Relaxed structures: amorphous SiO2/HfO2 with an oxide layer of 75% Nb and 25% Ce

Each slab has the added oxide between SiO2 below and HfO2 above. Learned potentials melted, quenched and relaxed it. DFT then relaxed only its middle, for up to 12 steps.

A slab (Ce2Hf24Nb6O115Si24), relaxed in r2SCAN:
171
Lattice="10.5 0 0 0 10.5 0 0 0 30" pbc="T T F"
O 3.003 5.303 5.359
O 2.218 7.992 5.393
O 0.328 6.162 5.593
O 0.389 10.054 5.63
O 3.007 0.001 5.922
O 3.948 2.685 5.913
Si 1.937 6.441 5.897
O 8.006 0.011 6.051
O 5.602 4.932 6.139
O 9.13 8.247 6.119
Si 4.059 4.326 6.205
Si 1.809 9.397 6.155
O 8.254 5.712 6.357
Si 9.46 9.825 6.413
Si 9.542 6.713 6.471
Si 3.913 1.186 6.632
O 5.473 0.71 6.788
Si 6.841 5.403 7.137
Si 6.946 0.243 7.294
O 2.064 6.485 7.523
O 3.537 4.511 7.686
O 1.465 8.93 7.718
O 9.767 10.467 7.904
O 6.519 6.773 7.96
O 10.076 6.903 7.997
O 3.166 1.264 8.077
O 7.665 1.368 8.245
O 7.048 4.171 8.192
O 6.835 9.361 8.164
Si 1.074 7.456 8.358
Si 2.597 5.311 8.841
Si 9.141 1.09 8.92
Si 6.793 7.977 9.019
O 1.598 4.079 9.122
O 10.055 2.446 9.155
Si 2.98 0.855 9.677
O 1.627 6.762 9.688
O 3.846 5.586 9.803
O 5.397 8.015 9.813
O 8.173 8.032 9.849
Si 6.819 4.334 9.877
Si 0.855 2.929 9.975
O 5.749 3.177 10.03
O 1.536 1.454 10.083
O 3.204 9.782 10.147
O 8.981 0.177 10.278
O 6.216 5.749 10.484
Si 4.837 6.629 10.481
O 3.878 1.695 10.682
Si 8.692 9.195 10.884
O 8.016 4.1 10.977
Si 5.273 2.228 11.221
O 6.308 0.987 11.281
O 0.599 3.651 11.376
O 10.047 8.598 11.547
Si 3.604 8.985 11.547
O 3.928 7.369 11.597
O 7.506 9.27 11.973
O 4.847 9.63 12.343
Si 6.314 10.282 12.347
O 2.276 9.062 12.492
O 5.042 3.003 12.603
Si 8.085 4.13 12.636
Si 0.592 4.54 12.74
O 0.954 6.156 12.68
Nb 0.758 8.027 12.876
O 7.884 2.61 13.166
O 9.54 4.583 13.163
O 7.042 5.196 13.304
O 1.654 3.852 13.71
O 6.611 0.355 13.812
O 3.061 0.855 13.806
Ce 3.565 2.969 14.174
Si 7.771 1.419 14.252
O 4.124 5.492 14.342
O 9.195 0.637 14.401
O 0.127 8.688 14.387
Nb 6.08 5.934 14.807
O 5.805 7.794 14.783
O 2.709 7.804 15.116
Ce 3.203 10.052 15.396
O 7.169 1.96 15.637
O 5.782 4.158 15.762
Nb 3.126 6.181 15.906
Nb 9.786 10.151 15.969
O 3.606 1.657 16.055
O 7.316 6.337 16.148
O 3.031 4.053 16.183
O 8.45 8.844 16.193
O 1.181 10.453 16.539
Hf 6.614 8.293 16.662
O 5.063 9.775 16.749
O 4.689 6.484 16.857
O 8.946 0.849 16.963
Nb 6.88 3.272 16.977
O 1.618 6.076 17.039
O 8.447 4.129 17.07
Si 3.35 2.823 17.18
O 4.73 2.664 18.04
O 2.255 2.374 18.284
O 6.964 9.777 18.42
O 6.948 1.887 18.534
O 6.691 7.206 18.492
O 10.151 9.732 18.525
Hf 5.204 0.429 18.554
O 6.518 4.627 18.563
Hf 8.54 5.629 18.645
O 10.125 7.006 18.573
O 10.405 4.617 18.666
O 3.184 4.759 18.708
O 3.26 10.326 18.665
Hf 1.322 0.488 18.78
O 10.214 1.791 18.853
O 3.191 7.274 18.859
Hf 8.576 0.54 19.014
Nb 1.433 5.78 18.966
Hf 4.881 5.9 19.008
Hf 3.239 3.14 20.113
Hf 10.177 8.342 20.082
O 5.135 9.613 20.148
Hf 6.614 3.191 20.193
Hf 10.282 3.212 20.191
O 8.443 4.266 20.154
Hf 6.837 8.413 20.155
Hf 3.289 8.702 20.165
O 1.432 9.514 20.261
O 1.541 4.331 20.435
O 4.97 1.752 20.478
O 4.927 4.365 20.471
O 1.308 6.945 20.545
O 8.415 6.961 20.504
O 8.51 9.553 20.462
O 1.584 1.735 20.6
O 5.08 7.099 20.61
O 8.377 1.789 20.651
O 3.22 8.153 22.24
O 6.723 8.157 22.239
O 10.226 8.154 22.237
O 3.219 2.906 22.256
O 6.716 2.906 22.253
O 10.217 2.908 22.254
O 3.221 0.378 22.444
O 6.72 0.38 22.448
O 10.223 0.38 22.442
O 3.223 5.624 22.439
O 6.721 5.627 22.432
O 10.222 5.626 22.437
Hf 1.471 1.494 22.736
Hf 4.97 1.495 22.74
Hf 8.472 1.495 22.737
Hf 1.473 6.741 22.72
Hf 4.972 6.743 22.719
Hf 8.472 6.744 22.718
Hf 3.222 4.159 23.838
Hf 6.721 4.162 23.833
Hf 10.219 4.16 23.836
Hf 3.221 9.402 23.828
Hf 6.722 9.404 23.829
Hf 10.223 9.403 23.825
O 1.467 2.861 24.21
O 4.972 2.864 24.213
O 8.469 2.866 24.209
O 1.471 8.105 24.196
O 4.975 8.11 24.191
O 8.474 8.111 24.191
O 1.471 0.047 24.257
O 4.968 0.051 24.263
O 8.474 0.052 24.258
O 1.471 5.304 24.253
O 4.973 5.308 24.254
O 8.468 5.31 24.252

A slab (Ce2Hf24Nb6O115Si24), relaxed in r2SCAN:
171
Lattice="10.5 0 0 0 10.5 0 0 0 29" pbc="T T F"
O 2.867 2.865 5.142
O 5.545 3.432 5.108
O 0.218 3.483 5.103
O 0.972 0.906 5.24
O 7.656 1.917 5.177
O 0.403 8.743 5.297
O 8.999 10.304 5.297
O 10.279 6.094 5.414
O 8.203 4.44 5.513
Si 1.363 2.436 5.63
Si 7.058 3.302 5.725
O 2.228 7.192 5.826
Si 0.024 10.211 5.818
Si 9.795 4.607 5.864
Si 7.805 0.562 6.042
Si 4.264 2.882 5.988
Si 0.621 7.326 6.037
O 6.435 10.212 6.038
O 4.045 9.175 6.287
O 4.459 1.349 6.516
Si 3.308 7.849 6.835
Si 5.028 10.358 6.82
O 4.31 6.599 7.125
O 4.238 3.925 7.245
O 1.403 2.57 7.252
O 6.815 3.069 7.296
O 10.083 4.404 7.475
O 0.079 10.281 7.456
O 8.265 0.832 7.587
O 0.199 7.421 7.622
O 2.075 5.135 7.657
Si 3.682 5.298 7.879
Si 1.043 3.939 8.052
O 2.537 8.238 8.224
O 5.268 10.115 8.399
Si 9.358 0.05 8.508
Si 6.482 2.975 8.933
Si 1.143 7.786 8.904
O 8.705 9.131 8.936
O 6.896 1.462 9.505
O 3.632 5.359 9.516
O 4.959 2.938 9.589
O 1.282 3.898 9.625
O 7.101 4.333 9.624
O 9.813 1.054 9.711
Si 5.974 0.099 9.758
O 1.291 6.529 9.92
O 0.646 8.953 9.902
O 7.892 6.833 10.098
Si 2.142 5.201 10.205
Si 8.064 8.441 10.263
O 6.725 9.347 10.455
Si 7.111 5.536 10.749
O 4.798 0.55 10.769
Si 4.697 2.148 11.005
O 5.698 6.241 11.194
Si 10.02 1.355 11.307
O 3.21 2.433 11.513
O 9.075 8.677 11.516
Si 0.18 9.03 11.472
O 0.477 2.602 11.719
O 2.157 4.781 11.764
O 0.285 0.079 11.926
O 8.517 1.536 11.919
O 5.908 2.506 12.066
Si 1.933 3.199 12.138
O 7.674 4.902 12.139
O 1.052 8.104 12.404
Si 5.425 6.981 12.619
Si 7.205 1.829 12.816
O 3.884 7.37 12.8
O 6.494 8.126 13.05
O 6.676 0.585 13.708
O 2.092 3.082 13.738
O 5.737 5.772 13.744
Hf 2.242 7.636 13.889
O 7.672 2.909 13.973
O 8.944 6.083 13.966
Nb 7.536 4.821 14.11
O 1.047 6.063 14.244
O 2.147 9.598 14.485
O 9.752 9.711 14.485
Ce 7.67 9.141 14.577
Nb 10.179 6.064 15.491
Nb 1.939 3.014 15.597
O 6.117 4.292 15.555
O 3.588 7.133 15.567
Nb 0.727 9.985 15.583
O 0.857 1.35 15.676
Ce 5.922 1.869 15.842
Nb 5.148 6.003 15.773
O 6.329 7.321 15.837
O 3.691 1.514 15.874
O 0.615 4.221 15.893
O 8.595 4.749 15.936
O 8.975 7.642 15.944
O 1.064 7.865 16.029
O 7.721 0.316 16.117
O 3.346 4.29 16.135
Hf 2.719 7.971 17.307
O 1.889 9.937 17.333
O 5.573 0.615 17.515
O 7.312 2.594 17.56
O 9.923 9.745 17.607
O 2.105 2.691 17.706
O 4.875 5.73 17.677
O 10.114 6.012 17.657
Hf 3.467 0.834 17.815
O 9.74 2.505 17.918
O 4.604 2.83 17.9
O 2.351 6.01 17.899
Hf 8.825 7.835 17.918
O 4.129 9.277 17.942
Hf 8.447 0.78 17.995
Hf 8.584 4.288 18.007
Nb 3.308 4.303 18.155
O 7.609 6.286 18.302
O 7.429 9.157 18.337
O 1.803 7.986 19.178
Hf 0.743 9.747 19.25
Hf 5.721 9.672 19.216
Hf 0.691 2.54 19.304
Hf 6.02 2.47 19.301
Hf 0.815 6.09 19.312
O 1.925 0.866 19.409
Hf 5.971 5.959 19.375
O 7.123 4.182 19.485
O 7.18 0.857 19.566
O 1.907 4.275 19.565
O 9.884 4.4 19.705
O 9.86 7.807 19.711
O 9.871 0.781 19.766
O 4.548 0.872 19.775
O 4.537 4.435 19.787
O 5.111 7.767 19.782
O 0.546 2.584 21.424
O 5.795 2.583 21.422
O 0.548 6.085 21.425
O 5.798 6.085 21.424
O 0.547 9.584 21.423
O 5.797 9.584 21.424
O 3.268 2.582 21.618
O 8.519 2.582 21.617
O 3.268 6.08 21.619
O 8.519 6.081 21.619
O 3.269 9.579 21.619
O 8.518 9.581 21.619
Hf 4.382 0.831 21.906
Hf 9.632 0.831 21.906
Hf 4.382 4.331 21.907
Hf 9.634 4.33 21.907
Hf 4.383 7.831 21.908
Hf 9.633 7.832 21.907
Hf 1.796 2.58 23.007
Hf 7.046 2.58 23.007
Hf 1.797 6.079 23.009
Hf 7.047 6.079 23.009
Hf 1.797 9.578 23.009
Hf 7.047 9.579 23.007
O 0.501 0.833 23.38
O 2.942 0.829 23.429
O 5.75 0.835 23.38
O 8.192 0.829 23.43
O 0.5 4.333 23.381
O 2.943 4.33 23.433
O 5.751 4.333 23.379
O 8.193 4.329 23.431
O 0.5 7.835 23.383
O 2.941 7.827 23.432
O 5.75 7.834 23.383
O 8.191 7.829 23.431

A slab (Ce2Hf24Nb6O115Si24), relaxed in r2SCAN:
171
Lattice="10.5 0 0 0 10.5 0 0 0 30" pbc="T T F"
O 1.528 5.65 5.413
O 10.086 7.745 5.512
O 2.357 2.89 5.614
O 7.409 8.107 5.601
O 4.692 8.739 5.554
O 2.846 0.21 5.662
O 0.362 1.265 5.688
O 3.949 4.829 6.038
O 2.122 8.178 6.033
Si 0.961 7.053 6.095
O 8.904 10.155 6.082
Si 1.901 1.433 6.176
Si 2.369 4.428 6.168
Si 8.849 8.543 6.234
O 8.444 2.309 6.314
O 6.804 4.389 6.327
Si 3.306 9.261 6.26
Si 5.981 8.136 6.364
Si 9.491 1.085 6.534
Si 5.364 5.053 6.808
O 5.612 6.641 6.848
Si 8.04 3.655 7.137
O 9.398 4.539 7.389
O 1.598 4.3 7.623
O 0.579 6.617 7.612
O 6.166 9.104 7.672
O 1.927 1.31 7.809
O 8.875 8.168 7.808
O 3.611 9.394 7.86
O 9.86 1.13 8.121
Si 0.256 5.11 8.127
O 5.057 4.369 8.239
O 7.438 3.297 8.614
Si 4.966 9.235 8.751
Si 0.757 1.27 8.926
Si 6.088 3.797 9.326
Si 9.016 8.266 9.425
O 5.396 10.496 9.641
O 0.828 2.596 9.782
O 0.303 5.045 9.758
O 0 7.731 9.803
O 0.951 0.032 9.926
O 4.392 8.162 9.885
O 5.516 2.524 10.047
O 8.97 9.752 10.097
O 6.288 5.033 10.314
O 7.977 7.417 10.382
Si 0.942 3.887 10.723
Si 5.363 1.119 10.78
Si 10.263 10.21 10.985
O 2.105 7.157 11.236
O 2.452 4.048 11.311
Si 0.53 7.574 11.326
Si 3.668 7.711 11.281
O 3.974 1.31 11.565
O 9.859 1.011 11.825
Si 5.766 5.397 11.792
O 6.519 0.861 11.902
O 4.683 6.6 11.861
O 10.473 3.569 12.006
Si 8.226 7.052 11.976
O 0.359 9.068 11.979
O 9.846 6.711 12.116
O 5.008 4.13 12.423
O 3.559 8.89 12.434
O 7.188 5.885 12.452
O 1.821 1.799 12.648
Si 0.266 2.09 12.627
Nb 3.475 2.905 12.569
O 7.813 8.255 13.031
Si 6.229 0.855 13.499
O 5.055 1.913 13.865
O 5.714 9.906 14.01
O 10.272 1.915 14.168
O 7.62 1.273 14.286
Nb 3.576 8.986 14.331
O 3.068 3.35 14.354
O 8.462 3.803 14.577
Nb 6.836 8.202 14.703
Si 8.814 2.265 14.781
O 4.941 7.748 14.833
O 2.244 7.861 14.854
O 7.567 6.552 15.224
O 2.932 0.044 15.335
O 0.386 5.434 15.268
Nb 9.028 5.302 15.687
Ce 4.169 2.302 15.877
O 7.619 9.353 15.884
O 9.127 1.783 16.304
O 3.386 5.87 16.353
Hf 1.504 6.566 16.413
O 5.782 1.109 16.489
Ce 0.922 0.691 16.574
O 5.444 4.04 16.738
O 9.753 7.127 16.783
Hf 7.59 0.63 16.981
O 1.987 2.41 16.999
O 8.922 4.588 17.233
O 5.956 7.481 17.233
Nb 4.979 5.836 17.272
O 1.413 8.37 17.383
O 9.583 10.058 17.48
Nb 9.522 8.307 18.139
O 1.317 5.413 18.352
O 1.393 0.13 18.586
O 7.436 2.067 18.64
O 4.105 2.275 18.596
O 6.66 5.24 18.564
O 7.151 10.021 18.608
O 3.957 7.33 18.662
O 4.071 4.782 18.786
Hf 2.206 3.405 18.908
O 4.112 9.853 18.858
Hf 5.837 3.368 18.97
Hf 5.74 8.572 18.959
O 8.023 7.638 19.126
Hf 2.367 8.742 19.125
O 0.382 2.645 19.275
O 0.18 7.917 19.59
Hf 7.394 0.751 20.245
Hf 0.696 6.01 20.224
Hf 7.442 5.995 20.227
Hf 4.08 0.897 20.253
Hf 0.695 1 20.297
Hf 4.016 6.101 20.351
O 2.476 2.104 20.513
O 5.773 7.252 20.477
O 9.323 0.115 20.61
O 5.773 2.031 20.555
O 9.32 5.241 20.643
O 2.358 7.277 20.579
O 2.283 4.73 20.72
O 5.826 4.667 20.784
O 2.313 10.049 20.796
O 5.843 9.98 20.768
O 0.568 0.743 22.417
O 4.069 0.741 22.419
O 7.571 0.744 22.418
O 0.571 5.991 22.416
O 4.07 5.991 22.414
O 7.569 5.993 22.416
O 0.574 3.465 22.613
O 4.072 3.465 22.614
O 7.572 3.466 22.612
O 0.576 8.716 22.614
O 4.072 8.715 22.614
O 7.572 8.717 22.613
Hf 2.322 4.58 22.901
Hf 5.822 4.58 22.9
Hf 9.323 4.58 22.899
Hf 2.325 9.83 22.904
Hf 5.822 9.83 22.903
Hf 9.324 9.83 22.901
Hf 0.572 1.993 24.002
Hf 4.072 1.994 24.003
Hf 7.572 1.994 24.002
Hf 0.573 7.243 24.001
Hf 4.072 7.242 24.001
Hf 7.571 7.244 24.001
O 2.32 0.702 24.373
O 5.822 0.701 24.373
O 9.322 0.698 24.374
O 2.322 3.143 24.431
O 5.823 3.142 24.428
O 9.322 3.139 24.424
O 9.321 5.948 24.371
O 2.324 5.951 24.37
O 5.82 5.95 24.371
O 2.323 8.392 24.433
O 5.822 8.391 24.429
O 9.323 8.388 24.424

A slab (Ce2Hf24Nb6O115Si24), relaxed in r2SCAN:
171
Lattice="10.5 0 0 0 10.5 0 0 0 30" pbc="T T F"
O 2.196 9.582 5.311
O 3.457 1.497 5.45
O 4.907 9.695 5.47
O 2.229 6.995 5.596
O 3.56 4.339 5.694
O 10.252 8.343 5.827
Si 3.481 10.419 5.881
Si 1.383 8.343 6.03
O 7.583 8.795 6.081
Si 3.714 2.834 6.38
Si 2.72 5.62 6.36
Si 6.082 9.27 6.546
O 10.402 2.577 6.591
O 9.355 0.16 6.666
O 1.267 4.969 6.681
Si 9.071 9.065 6.737
O 5.261 2.635 6.901
O 6.335 0.138 7.362
Si 9.438 1.567 7.447
Si 0.986 3.529 7.355
O 5.471 8.047 7.41
O 2.467 2.821 7.477
O 3.37 10.364 7.522
O 7.912 2.169 7.6
O 3.667 6.087 7.606
O 1.453 8.596 7.636
Si 6.341 1.71 7.717
O 9.073 8.654 8.326
Si 4.519 7.212 8.419
Si 2.511 9.425 8.54
O 0.241 3.894 8.728
O 10.253 1.353 8.841
O 9.43 6.233 9.067
O 3.45 8.221 9.13
O 5.748 1.612 9.222
Si 9.142 7.724 9.598
O 1.678 10.187 9.636
O 5.471 6.8 9.656
Si 10.117 4.959 9.825
Si 0.718 0.894 10.091
O 5.702 9.44 10.314
Si 5.955 0.547 10.431
O 7.779 7.827 10.409
O 10.383 8.133 10.544
Si 6.19 7.891 10.666
O 7.511 0.741 10.772
O 9.039 4.162 10.794
O 1.862 1.783 10.886
O 0.637 5.665 10.905
O 10.163 0.482 11.219
O 4.822 1.132 11.475
Si 0.49 7.12 11.661
Si 8.696 0.69 11.856
O 1.971 7.579 12.098
O 5.95 7.433 12.178
Nb 3.158 1.357 12.302
Si 8.997 3.704 12.358
O 2.812 10.019 12.471
O 8.658 2.15 12.563
O 2.949 3.335 12.71
O 8.474 9.942 12.802
O 0.039 3.888 12.897
O 10.043 7.267 12.967
Si 2.573 8.58 13.195
O 8.014 4.52 13.361
O 1.534 1.45 13.72
O 3.904 8.016 13.825
Nb 1.557 3.576 13.874
O 4.207 1.476 14.126
Hf 9.362 8.774 14.089
Ce 5.797 7.255 14.295
O 1.513 8.81 14.469
O 7.585 8.175 14.56
O 1.725 5.279 14.739
O 9.777 0.342 14.92
O 6.523 2.921 14.857
Si 7.609 4.168 14.931
Si 0.696 1.077 15.09
O 0.646 2.684 15.494
O 3.248 3.562 15.502
O 6.773 5.446 15.511
Nb 4.844 2.427 15.568
O 8.86 3.809 15.832
Si 2.824 5.108 15.966
O 4.114 6.024 15.968
Si 2.047 9.162 16.027
O 3.631 9.355 16.131
O 1.436 0.175 16.228
O 9.634 8.515 16.158
O 6.887 10.336 16.87
O 4.726 1.238 17.007
O 5.814 7.76 16.977
Hf 10.452 3.847 17.118
O 1.569 7.981 17.057
O 5.413 3.666 17.244
O 9.79 5.802 17.171
Ce 8.831 10.404 17.214
O 1.954 5.199 17.335
Hf 5.787 5.778 17.382
Hf 5.066 9.554 17.459
O 9.455 2.068 17.718
Nb 9.889 7.511 17.768
O 1.535 2.514 17.878
Hf 2.508 6.887 18.628
O 8.257 8.026 18.565
O 10.445 9.464 18.562
Hf 5.355 2.293 18.801
O 4.262 5.871 18.777
O 3.722 8.568 18.834
O 7.062 5.756 18.923
O 7.269 2.949 19.173
O 10.412 3.982 19.201
O 5.227 0.267 19.273
O 0.499 6.907 19.3
O 3.708 3.253 19.375
O 8.34 0.449 19.517
Nb 9.035 2.097 19.578
Nb 1.919 2.318 19.617
O 2.789 0.747 20.01
O 0.239 1.266 20.248
Hf 7.417 7.508 20.386
O 2.336 5.962 20.492
Hf 0.22 9.695 20.512
Hf 3.974 9.655 20.517
Hf 7.285 4.528 20.589
Hf 4.121 4.939 20.637
Hf 0.303 5.27 20.674
O 8.82 5.981 20.84
O 5.562 3.376 21.007
O 5.836 5.964 21.025
O 5.698 8.601 20.992
O 2.013 8.849 20.994
O 8.954 3.32 21.133
O 1.805 3.571 21.093
O 9.083 8.63 21.068
O 0.312 4.666 22.729
O 3.811 4.665 22.73
O 7.313 4.666 22.729
O 0.312 9.914 22.711
O 3.808 9.913 22.711
O 7.31 9.914 22.713
O 0.313 2.143 22.92
O 3.816 2.14 22.919
O 7.315 2.142 22.921
O 0.312 7.388 22.912
O 3.813 7.388 22.914
O 7.312 7.387 22.913
Hf 2.065 3.257 23.215
Hf 5.564 3.257 23.216
Hf 9.063 3.258 23.215
Hf 2.063 8.505 23.196
Hf 5.563 8.505 23.195
Hf 9.063 8.503 23.196
Hf 0.314 0.668 24.299
Hf 3.814 0.666 24.299
Hf 7.315 0.668 24.3
Hf 0.312 5.924 24.308
Hf 3.812 5.925 24.309
Hf 7.312 5.924 24.31
O 2.064 1.818 24.735
O 5.566 1.817 24.738
O 9.064 1.817 24.737
O 2.061 4.632 24.684
O 5.562 4.633 24.684
O 9.061 4.632 24.685
O 2.062 7.074 24.729
O 5.562 7.075 24.731
O 9.062 7.074 24.731
O 2.064 9.879 24.664
O 5.561 9.879 24.662
O 9.066 9.877 24.663

A slab (Ce2Hf24Nb6O115Si24), relaxed in r2SCAN:
171
Lattice="10.5 0 0 0 10.5 0 0 0 30" pbc="T T F"
O 2.8 1.732 5.323
O 3.78 4.45 5.416
O 2.109 9.531 5.556
O 5.702 6.305 5.671
O 2.849 6.98 5.748
Si 3.501 2.99 6.106
Si 4.111 5.93 6.067
O 8.087 7.658 6.142
Si 2.239 0.499 6.254
Si 1.842 8.138 6.397
O 8.111 5.045 6.544
Si 7.133 6.383 6.544
O 0.204 7.961 6.454
O 4.866 2.257 6.596
O 0.777 1.049 6.681
O 9.102 10.183 6.659
Si 9.228 8.556 6.911
O 8.94 2.442 6.969
Si 9.775 1.052 7.268
O 2.535 3.349 7.37
O 3.264 0.193 7.535
Si 8.142 3.76 7.569
O 4.159 5.885 7.691
O 6.579 3.515 7.847
O 2.259 8.384 7.966
Si 5.511 2.351 8.07
O 6.653 6.576 8.086
O 4.837 8.443 8.1
Si 3.508 9.333 8.429
Si 5.133 6.892 8.534
O 8.918 8.432 8.502
O 6.283 1.079 8.716
O 9.939 0.973 8.888
Si 2.794 3.078 8.939
O 4.367 2.756 9.139
O 8.663 4.085 9.08
O 1.914 1.754 9.215
Si 0.562 1.417 9.973
O 4.603 6.569 10.003
O 3.322 9.688 10.004
O 2.361 4.084 10.131
Si 8.669 8.7 10.09
Si 6.933 0.872 10.173
O 7.764 10.028 10.17
Si 8.887 3.337 10.475
O 7.857 2.118 10.615
O 10.409 2.719 10.714
O 7.767 7.552 10.828
O 9.99 8.792 10.995
O 1.124 0.427 11.131
O 5.704 0.855 11.17
Si 2.574 10.092 11.395
O 8.706 4.423 11.623
Si 4.795 6.459 11.579
O 6.258 5.71 11.919
Si 6.908 7.273 12.149
O 5.382 7.925 12.07
O 1.927 8.89 12.236
O 3.531 0.5 12.332
Ce 2.054 3.91 12.288
O 3.713 5.591 12.386
Si 4.948 1.29 12.514
O 4.615 2.909 12.608
Nb 0.066 9.277 12.837
O 8.791 10.136 12.992
Si 9.16 4.158 13.16
O 0.248 4.485 13.209
O 8.787 2.633 13.55
O 7.615 7.511 13.596
O 5.978 0.923 13.707
O 2.03 2.34 13.667
Nb 5.024 4.455 13.852
O 0.62 0.128 14.01
O 10.445 7.822 14.018
Hf 7.926 0.975 14.078
O 8.27 5.129 14.053
O 5.687 6.15 14.39
Si 7.302 6.271 14.652
O 3.545 4.481 14.861
O 6.234 3.667 15.019
Nb 1.608 1.368 15.242
Si 10.469 7.465 15.63
O 2.799 10.299 15.672
O 0.23 2.519 15.871
O 10.146 5.928 15.899
O 8.311 0.555 15.984
O 7.356 6.056 16.244
O 1.416 7.922 16.248
O 2.837 2.417 16.311
O 9.357 8.419 16.352
Si 1.98 9.405 16.728
O 0.667 10.407 16.834
Hf 10.283 4.174 16.855
Nb 6.551 4.299 16.922
Nb 3.367 4.085 16.977
O 8.292 3.472 17.069
O 1.701 4.8 17.112
O 5.229 2.944 17.212
O 4.921 5.484 17.244
Nb 9.157 10.09 17.327
O 2.732 8.96 18.12
O 7.689 9.317 18.321
O 9.579 0.949 18.711
Ce 4.927 7.52 18.718
O 10.143 3.765 18.831
O 3.434 3.83 18.864
O 6.739 3.975 18.935
O 10.262 9.005 18.941
O 3.554 1.154 18.964
O 10.232 6.47 19.041
O 6.897 6.667 19.032
O 6.76 1.376 19.09
O 3.091 6.5 19.062
Hf 4.984 2.475 19.309
Hf 8.442 2.659 19.265
Hf 1.412 7.691 19.305
Hf 8.616 7.751 19.428
O 5.114 9.277 20.009
Hf 10.308 0.004 20.508
Hf 3.197 0.06 20.491
Hf 6.793 10.445 20.5
Hf 3.2 5.026 20.577
Hf 10.348 4.997 20.557
Hf 6.715 5.225 20.59
O 1.636 9.193 20.585
O 5.012 3.937 20.816
O 1.529 4.036 20.812
O 8.483 3.996 20.778
O 8.466 9.238 20.798
O 5.015 6.508 20.872
O 1.451 1.146 20.963
O 5.043 1.175 21.041
O 8.584 1.321 20.968
O 8.481 6.516 21.034
O 1.449 6.551 21
O 10.255 0.121 22.649
O 3.256 5.37 22.649
O 3.257 0.119 22.65
O 6.756 0.12 22.651
O 6.756 5.369 22.651
O 10.256 5.371 22.653
O 3.257 2.646 22.846
O 6.757 2.647 22.848
O 10.256 2.648 22.847
O 3.257 7.897 22.848
O 6.758 7.896 22.847
O 10.258 7.899 22.844
Hf 1.506 1.535 23.132
Hf 5.007 1.534 23.134
Hf 8.505 1.536 23.134
Hf 1.506 6.785 23.135
Hf 5.006 6.785 23.135
Hf 8.507 6.784 23.135
Hf 3.257 4.12 24.233
Hf 6.756 4.122 24.235
Hf 10.257 4.12 24.235
Hf 3.257 9.37 24.235
Hf 6.758 9.369 24.234
Hf 10.257 9.37 24.233
O 1.505 0.165 24.605
O 5.006 0.165 24.608
O 8.505 0.165 24.607
O 1.51 5.415 24.607
O 5.003 5.415 24.608
O 8.503 5.416 24.609
O 1.506 2.974 24.658
O 5.006 2.974 24.659
O 8.507 2.976 24.66
O 1.506 8.224 24.66
O 5.007 8.224 24.659
O 8.509 8.224 24.66
